Relaxed surfaces of AgMgF3 (Pnma)

Miller indices refer to the conventional cell with roughly a = 5.6 Å, b = 7.8 Å, c = 5.5 Å. A slab's termination, or an adsorbate's site, needn't be the most stable one. Unless it was free, the lattice is the bulk crystal's, which may come from another functional.

A (121) slab (16 Ag, 48 F and 16 Mg atoms), relaxed in r2SCAN with the first 32 atoms held:
80
Lattice="7.8271 0 0 -0.0119 11.0302 0 0 0 25.0828" pbc="T T F"
F 0.003 3.992 10.858
Ag 3.845 1.358 11.135
Ag 7.793 1.383 11.11
F -0.003 9.298 11.065
Mg 1.96 4.088 11.163
Mg 5.873 4.088 11.163
Ag 0.074 6.817 11.191
Ag 3.953 6.792 11.215
Mg 1.954 9.603 11.163
Mg 5.867 9.603 11.163
F 3.911 9.907 11.261
F 3.916 4.183 11.468
F 1.816 2.499 12.34
F 6.119 5.672 12.327
F 2.104 8.014 12.34
F 6.183 0.116 12.368
F 6.023 2.899 12.742
F 1.656 5.282 12.715
F 5.723 8.414 12.743
F 1.708 10.756 12.756
F 3.923 1.215 13.615
F 3.916 6.521 13.822
Mg 1.966 1.31 13.92
Mg 5.879 1.31 13.92
Ag 3.994 4.04 13.948
Mg 1.96 6.826 13.92
Mg 5.873 6.826 13.92
Ag 3.874 9.636 13.868
Ag 7.753 9.611 13.892
Ag 0.046 4.015 13.973
F 0.003 7.13 14.018
F 0.009 1.406 14.225
F 5.844 3.087 7.455
F 1.893 5.097 7.465
F 5.905 8.603 7.467
F 1.913 10.608 7.46
Ag 3.901 4.119 8.049
F 3.913 6.819 8.119
Ag 3.932 9.608 8.099
F 3.944 1.209 8.216
F 0.03 1.459 8.329
Ag 7.799 4.103 8.251
Ag 0.024 9.584 8.262
F -0.001 6.872 8.431
Mg 1.987 1.197 8.496
Mg 5.874 1.47 8.498
Mg 1.986 6.721 8.502
Mg 5.838 6.986 8.511
F 2.181 2.907 9.494
F 5.761 5.256 9.479
F 2.106 8.453 9.46
F 5.957 10.781 9.481
F 1.846 0.224 10.132
F 5.685 2.443 10.132
F 2.063 5.739 10.133
F 5.656 7.971 10.125
F 5.764 10.689 14.95
F 2.154 2.955 14.951
F 5.993 5.174 14.95
F 2.171 8.457 14.958
F 2.078 0.142 15.604
F 5.658 2.491 15.589
F 1.871 5.648 15.602
F 5.721 7.976 15.623
Mg 1.965 3.928 16.585
Mg 5.852 4.201 16.587
Mg 1.989 9.442 16.572
Mg 5.841 9.708 16.58
F 0.001 9.557 16.652
Ag 0.04 1.295 16.832
F 7.809 3.939 16.753
Ag 7.803 6.844 16.82
F 3.895 4.189 16.867
Ag 3.938 1.279 17.034
Ag 3.895 6.82 16.984
F 3.914 9.61 16.964
F 5.946 0.301 17.618
F 1.995 2.311 17.628
F 5.914 5.821 17.623
F 1.922 7.825 17.615

A (101) slab (12 Ag, 36 F and 12 Mg atoms), relaxed in r2SCAN with the first 20 atoms held:
60
Lattice="7.7719 0 0 0 7.8271 0 0 0 24.5623" pbc="T T F"
F 1.943 1.696 11.114
F 5.829 5.552 11.171
F 4.17 7.812 11.271
F 7.488 7.812 11.271
Mg 0 1.942 11.418
Mg 3.886 1.942 11.418
Mg 0 5.855 11.418
Mg 3.886 5.855 11.418
F 0.284 3.899 11.564
F 3.602 3.899 11.564
F 5.829 2.188 11.722
F 1.943 6.159 11.664
Ag 5.829 0.022 13.3
Ag 5.829 3.97 13.335
F 0.284 1.792 13.374
F 3.602 1.792 13.374
Ag 1.943 3.821 13.414
F 4.17 5.999 13.375
F 7.488 5.999 13.375
Ag 1.943 7.77 13.449
F 1.943 5.879 7.138
F 5.829 1.87 7.187
F 3.936 3.915 7.353
F 7.722 3.915 7.353
F 0.042 0.001 7.601
F 3.844 0.001 7.601
F 1.943 1.997 7.646
Mg 3.928 1.975 7.577
Mg 7.73 1.975 7.577
Mg 0.055 5.85 7.565
Mg 3.831 5.85 7.565
F 5.829 5.924 7.623
Ag 5.829 3.969 9.303
Ag 1.943 3.805 9.45
Ag 1.943 7.782 9.39
Ag 5.829 7.817 9.351
F 4.167 2.117 9.483
F 7.491 2.117 9.483
F 0.298 5.733 9.475
F 3.588 5.733 9.475
F 5.829 1.733 14.965
F 1.943 5.688 14.97
F 4.082 3.893 15.138
F 7.576 3.893 15.138
Mg 3.89 1.94 15.336
Mg 7.768 1.94 15.336
Mg 3.895 5.839 15.342
Mg 7.763 5.839 15.342
F 0.187 7.802 15.466
F 3.699 7.802 15.466
F 1.943 2.123 15.659
F 5.829 6.015 15.747
Ag 5.829 0.215 17.113
Ag 5.829 3.868 17.142
Ag 1.943 3.935 17.179
Ag 1.943 7.521 17.179
F 4.258 2.051 17.259
F 7.399 2.051 17.259
F 0.346 5.683 17.273
F 3.539 5.683 17.273

A (010) slab (8 Ag, 24 F and 8 Mg atoms), relaxed in r2SCAN with the first 14 atoms held:
40
Lattice="5.5304 0 0 0 5.5388 0 0 0 28.2847" pbc="T T F"
F 1.278 1.281 12.745
F 1.487 4.051 12.745
Mg 2.765 0 13.029
Mg 0 2.769 13.029
F 4.044 1.488 13.313
F 4.252 4.258 13.313
Ag 5.506 0.081 14.972
F 0.389 2.729 14.972
Ag 2.79 2.85 14.972
F 2.376 5.498 14.972
F 4.044 1.488 16.631
F 4.252 4.258 16.631
Mg 2.765 0 16.915
Mg 0 2.769 16.915
F 0.382 2.624 7.214
F 2.384 5.393 7.214
Ag 0.084 0.159 7.324
Ag 2.681 2.928 7.324
F 3.984 1.546 8.842
F 4.311 4.316 8.842
Mg 2.767 0.006 9.13
Mg 5.529 2.775 9.13
F 1.262 1.268 9.468
F 1.503 4.037 9.468
F 3.163 0.044 11.082
Ag 2.742 2.676 11.103
F 5.133 2.813 11.082
Ag 0.023 5.446 11.103
F 1.268 1.268 17.231
F 1.497 4.038 17.231
F 3.146 0.029 18.848
F 5.149 2.799 18.848
Ag 2.707 2.732 18.967
Ag 0.058 5.501 18.967
F 1.363 1.369 20.685
F 1.402 4.138 20.685
Mg 2.829 0.001 20.751
Mg 5.467 2.77 20.751
F 4.122 1.413 21.094
F 4.174 4.182 21.094

A (001) slab (8 Ag, 24 F and 8 Mg atoms), relaxed in r2SCAN with the first 16 atoms held:
40
Lattice="5.5388 0 0 0 7.7719 0 0 0 25.2525" pbc="T T F"
F 2.81 5.829 10.855
Mg 2.769 0 11.244
Ag 0.081 1.943 11.219
Mg 2.769 3.886 11.244
Ag 5.458 5.829 11.268
F 2.729 1.943 11.632
F 1.281 4.17 12.522
F 1.281 7.488 12.522
F 4.051 4.17 12.73
F 4.051 7.488 12.73
F 5.498 1.943 13.62
Mg 0 0 14.009
Ag 2.85 1.943 14.033
Mg 0 3.886 14.009
Ag 2.689 5.829 13.984
F 0.041 5.829 14.398
F 3.874 3.933 7.512
F 3.874 7.725 7.512
F 0.25 1.943 8.085
Ag 2.843 1.943 8.192
Ag 2.827 5.829 8.373
F 0.269 5.829 8.464
Mg 5.479 0.04 8.55
Mg 5.479 3.846 8.55
F 1.59 0.208 9.639
F 1.59 3.678 9.639
F 4.413 0.186 10.148
F 4.413 3.7 10.148
F 1.644 0.186 15.105
F 1.644 3.7 15.105
F 4.36 0.208 15.614
F 4.36 3.678 15.614
Mg 2.71 0.04 16.702
Mg 2.71 3.846 16.702
F 3.039 5.829 16.789
Ag 0.058 5.829 16.879
Ag 0.074 1.943 17.061
F 3.02 1.943 17.167
F 1.105 3.933 17.74
F 1.105 7.725 17.74

A (100) slab (8 Ag, 24 F and 8 Mg atoms), relaxed in r2SCAN with the first 16 atoms held:
40
Lattice="5.5304 0 0 0 7.7719 0 0 0 25.2705" pbc="T T F"
Ag 2.741 1.943 11.17
F 0.389 5.829 11.21
Mg 0 0 11.251
F 5.142 1.943 11.291
Mg 0 3.886 11.251
Ag 2.79 5.829 11.331
F 1.487 0.284 12.532
F 1.487 3.602 12.532
F 4.252 4.17 12.739
F 4.252 7.488 12.739
Ag 0.025 1.943 13.939
Mg 2.765 0 14.02
Mg 2.765 3.886 14.02
F 2.376 5.829 13.979
F 3.154 1.943 14.061
Ag 5.506 5.829 14.101
F 4.432 3.921 7.512
F 4.432 7.737 7.512
F 2.628 1.943 8.288
Ag 5.434 1.943 8.276
F 2.402 5.829 8.27
Ag 5.45 5.829 8.398
Mg 2.821 3.901 8.543
Mg 2.821 7.757 8.543
F 1.16 0.165 9.621
F 1.16 3.72 9.621
F 3.895 4.056 10.133
F 3.895 7.602 10.133
F 1.13 0.17 15.137
F 1.13 3.716 15.137
F 3.925 4.051 15.65
F 3.925 7.606 15.65
Mg 0.055 0.015 16.727
Mg 0.055 3.871 16.727
Ag 2.685 1.943 16.873
F 5.167 1.943 17.001
Ag 2.669 5.829 16.995
F 5.393 5.829 16.983
F 1.667 0.035 17.758
F 1.667 3.851 17.758

A (112) slab (20 Ag, 60 F and 20 Mg atoms), relaxed in r2SCAN with the first 39 atoms held:
100
Lattice="9.5436 0 0 -3.1145 10.5814 0 0 0 26.0039" pbc="T T F"
Mg 7.936 0.968 11.011
Mg 6.379 6.258 11.011
F 8.569 2.81 11.382
Ag 4.794 0.075 11.587
F 2.582 7.676 11.642
F 6.891 8.065 11.648
F 4.259 2.638 11.732
Ag 3.143 5.254 11.656
F -0.001 0.238 11.915
F -1.606 5.472 11.95
Mg 0 4.336 12.19
Mg -1.557 9.626 12.19
F 1.606 3.199 12.431
F 0.001 8.433 12.465
F 5.284 6.034 12.649
F 2.652 0.606 12.733
F 6.962 0.996 12.738
Ag 6.401 3.417 12.724
Ag 4.75 8.596 12.793
F 0.975 5.862 12.998
Mg 3.165 2.413 13.369
Mg 1.607 7.704 13.369
F 2.24 9.546 13.739
Ag -1.535 6.811 13.945
Ag -0.072 1.409 14.014
F -0.633 3.83 14
F 3.677 4.22 14.005
F -2.07 9.374 14.089
F 4.723 1.627 14.307
F 3.213 6.974 14.272
Mg 6.329 0.49 14.548
Mg 4.772 5.781 14.548
F 6.33 4.588 14.823
F 4.82 9.935 14.788
F 2.07 2.188 15.006
F 5.867 7.342 15.09
F 0.633 7.732 15.096
Ag 0.072 10.153 15.082
Ag 1.535 4.751 15.15
F 6.712 6.425 6.744
F 8.297 2.101 6.948
F 1.672 0.251 7.566
Mg 0.32 1.517 7.719
Mg -1.27 6.739 7.657
F 0.012 5.369 7.764
Ag 6.577 0.712 7.9
F -0.411 8.376 7.881
F 5.592 2.997 8.016
Ag 5.186 5.443 8.049
F 4.106 9.108 8.188
F 1.202 3.046 8.326
Mg -0.052 10.09 8.707
Ag 7.774 3.69 8.787
Mg 1.619 4.878 8.775
F 2.26 6.688 8.944
F 9.018 0.928 9.333
F 3.637 1.283 9.306
Ag 6.235 9.004 9.273
F 3.386 4.222 9.356
F 7.55 6.571 9.422
F 1.577 9.351 9.508
Mg 3.231 8.232 9.726
Mg 4.779 2.842 9.784
F 4.833 7.027 10.01
F 6.312 1.644 10.172
F -1.156 9.825 10.258
F 5.924 4.427 10.362
Ag 0.192 7.284 10.411
Ag 1.591 1.846 10.532
F 0.727 4.877 10.456
F 4.149 9.705 10.75
F 7.249 2.017 15.43
Mg 7.939 3.876 15.704
Mg 6.39 9.141 15.784
F -0.896 5.7 15.987
F 5.656 0.001 16.347
F 0.445 0.395 16.313
Ag 4.89 2.946 16.264
Ag 3.235 8.163 16.332
F 0.089 3.236 16.42
F 4.341 5.55 16.47
F -1.599 8.321 16.677
Mg 1.456 1.933 16.971
Mg -0.027 7.197 16.996
F 3.054 0.806 17.307
F 1.683 6.145 17.279
F 5.162 8.916 17.321
F 6.93 3.895 17.428
F 2.71 3.41 17.492
Ag 6.519 6.408 17.517
Ag 7.985 0.82 17.67
F 1.062 8.658 17.818
Mg 3.158 5.18 17.89
Mg 1.451 10.47 17.89
F 0.351 2.021 18.636
F -0.833 6.287 18.568
Ag -0.357 4.145 18.685
F 5.68 0.935 18.982
Ag 5.338 3.094 19.083
F 4.388 5.053 19.273

A (111) slab (12 Ag, 36 F and 12 Mg atoms), relaxed in r2SCAN with the first 22 atoms held:
60
Lattice="7.8271 0 0 3.9076 8.7016 0 0 0 25.4128" pbc="T T F"
F 6.023 5.435 10.695
F 6.183 2.677 11.222
Ag 3.994 6.899 11.477
Ag 7.873 6.883 11.509
F 1.72 2.429 11.714
F 3.923 4.114 12.057
F 6.023 8.399 12.188
Mg 1.966 4.301 12.316
Mg 5.879 4.301 12.316
F 5.735 0.204 12.444
F 7.836 4.489 12.575
F 10.039 6.173 12.918
Ag 3.886 1.719 13.123
Ag 7.765 1.704 13.154
F 5.576 5.926 13.41
F 5.735 3.167 13.936
F 7.836 7.452 14.067
Mg 5.879 7.772 14.064
Mg 9.793 7.772 14.064
F 3.923 8.092 14.06
F 2.116 3.675 14.191
F 2.275 0.917 14.717
F 9.887 7.424 7.395
Ag 7.786 0.022 8.113
Ag 8.035 8.687 8.123
F 5.74 4.169 8.275
F 7.843 5.978 8.546
F 5.939 1.366 8.734
F 1.807 1.971 8.931
Mg 5.906 5.956 8.886
F 3.929 6.124 8.884
Mg 9.775 6.193 8.882
Ag 7.695 3.248 9.196
F 5.993 7.941 9.153
Ag 3.918 3.333 9.468
F 9.611 7.634 10.135
F 9.704 4.828 10.294
Mg 1.948 0.857 10.546
F 3.904 1.046 10.546
F 7.85 0.502 10.61
Mg 5.89 0.852 10.613
Ag 3.938 5.038 14.962
Ag 7.961 5.064 14.987
F 5.701 0.623 15.31
F 7.825 2.363 15.644
F 9.957 6.537 15.589
Mg 5.873 2.507 15.711
Mg 1.999 2.501 15.94
F 5.761 7.121 15.935
F 3.983 2.627 16.082
F 6.079 4.261 16.505
Ag 11.704 8.689 16.846
Ag 3.874 0.02 16.947
F 9.6 4.222 16.914
F 1.898 1.128 17.344
Mg 5.867 5.909 17.364
Mg 9.788 6.065 17.454
F 3.996 5.957 17.801
F 7.725 6.17 17.782
F 9.8 7.935 17.907
